Relaxed structures from a DFT study of NH2 adsorbed on bare Si(100), with buckled dimers (p(2×2))

They can include metastable forms and reference structures, such as a clean host or a free molecule. Learned potentials proposed many of the starting structures, and made any amorphous part.

A slab (H18NSi56, net moment 1 μB), relaxed in r2SCAN+rVV10 with the first 32 atoms held:
75
Lattice="10.8715 0 0 0 10.8715 0 0 0 26" pbc="T T F"
H 0.814 0.797 5.007
H 6.227 0.815 5
H 1.92 1.904 5.007
H 7.338 1.927 5
H 3.515 3.532 5.007
H 8.969 3.509 5
H 4.622 4.638 5.007
H 10.08 4.62 5
H 6.25 6.233 5.007
H 0.791 6.251 5
H 7.356 7.339 5.007
H 1.903 7.362 5
H 3.533 8.945 5
H 8.951 8.968 5.007
H 4.644 10.056 5
H 10.057 10.074 5.007
Si 0 0 5.929
Si 5.436 0 5.929
Si 2.718 2.718 5.929
Si 8.154 2.718 5.929
Si 0 5.436 5.929
Si 5.436 5.436 5.929
Si 2.718 8.154 5.929
Si 8.154 8.154 5.929
Si 4.077 1.359 7.287
Si 9.513 1.359 7.287
Si 1.359 4.077 7.287
Si 6.795 4.077 7.287
Si 4.077 6.795 7.287
Si 9.513 6.795 7.287
Si 1.359 9.513 7.287
Si 6.795 9.513 7.287
Si 8.145 0.008 8.645
Si 5.479 2.68 8.644
Si 10.825 2.764 8.642
Si 2.711 5.444 8.645
Si 8.167 5.423 8.645
Si 0.038 8.111 8.644
Si 5.392 8.198 8.639
Si 2.726 10.864 8.644
Si 1.335 1.383 9.904
Si 4.102 4.064 9.916
Si 6.773 6.816 9.896
Si 9.526 9.488 9.916
Si 6.821 1.345 10.088
Si 9.496 4.093 10.104
Si 1.374 6.769 10.088
Si 4.057 9.533 10.092
Si 0.001 0 11.234
Si 2.718 2.718 11.233
Si 5.468 5.426 11.234
Si 8.163 8.123 11.232
Si 5.428 0.017 11.486
Si 8.152 2.712 11.509
Si 0.005 5.439 11.508
Si 2.702 8.161 11.486
Si 6.68 4.112 12.749
Si 4.17 6.765 12.728
Si 9.478 6.91 12.745
Si 6.824 9.421 12.728
Si 9.668 1.365 12.768
Si 4.08 1.508 12.763
Si 1.352 3.923 12.767
Si 1.211 9.509 12.763
Si 2.022 0.696 13.492
Si 3.427 4.693 13.486
Si 8.898 10.162 13.488
Si 7.759 5.833 13.94
Si 6.036 7.554 13.898
Si 0.452 2.267 14.221
Si 5.027 3.158 14.187
Si 10.431 8.562 14.187
N 8.316 5.285 15.47
H 7.732 4.698 16.047
H 8.914 5.876 16.028

A slab (H18NSi56, net moment 1 μB), relaxed in r2SCAN+rVV10 with the first 32 atoms held:
75
Lattice="10.8715 0 0 0 10.8715 0 0 0 26" pbc="T T F"
H 0.814 0.797 5.007
H 6.227 0.815 5
H 1.92 1.904 5.007
H 7.338 1.927 5
H 3.515 3.532 5.007
H 8.969 3.509 5
H 4.622 4.638 5.007
H 10.08 4.62 5
H 6.25 6.233 5.007
H 0.791 6.251 5
H 7.356 7.339 5.007
H 1.903 7.362 5
H 3.533 8.945 5
H 8.951 8.968 5.007
H 4.644 10.056 5
H 10.057 10.074 5.007
Si 0 0 5.929
Si 5.436 0 5.929
Si 2.718 2.718 5.929
Si 8.154 2.718 5.929
Si 0 5.436 5.929
Si 5.436 5.436 5.929
Si 2.718 8.154 5.929
Si 8.154 8.154 5.929
Si 4.077 1.359 7.287
Si 9.513 1.359 7.287
Si 1.359 4.077 7.287
Si 6.795 4.077 7.287
Si 4.077 6.795 7.287
Si 9.513 6.795 7.287
Si 1.359 9.513 7.287
Si 6.795 9.513 7.287
Si 8.145 0.008 8.645
Si 5.479 2.68 8.643
Si 10.825 2.764 8.642
Si 2.711 5.445 8.645
Si 8.167 5.423 8.645
Si 0.038 8.111 8.644
Si 5.392 8.198 8.639
Si 2.725 10.864 8.644
Si 1.335 1.384 9.904
Si 4.102 4.064 9.916
Si 6.773 6.817 9.897
Si 9.526 9.488 9.916
Si 6.821 1.345 10.088
Si 9.496 4.094 10.104
Si 1.373 6.769 10.088
Si 4.057 9.533 10.092
Si 0.001 0.001 11.233
Si 2.718 2.718 11.234
Si 5.467 5.427 11.233
Si 8.163 8.123 11.233
Si 5.428 0.017 11.486
Si 8.151 2.713 11.509
Si 0.005 5.439 11.509
Si 2.701 8.162 11.486
Si 6.68 4.113 12.748
Si 4.168 6.765 12.728
Si 9.477 6.91 12.748
Si 6.824 9.421 12.728
Si 9.667 1.366 12.767
Si 4.08 1.508 12.764
Si 1.353 3.923 12.768
Si 1.21 9.51 12.763
Si 2.022 0.696 13.493
Si 3.427 4.693 13.489
Si 8.897 10.163 13.489
Si 7.756 5.834 13.941
Si 6.033 7.557 13.899
Si 0.451 2.267 14.22
Si 5.027 3.158 14.188
Si 10.432 8.563 14.187
N 8.306 5.283 15.472
H 7.719 4.691 16.04
H 8.897 5.871 16.041
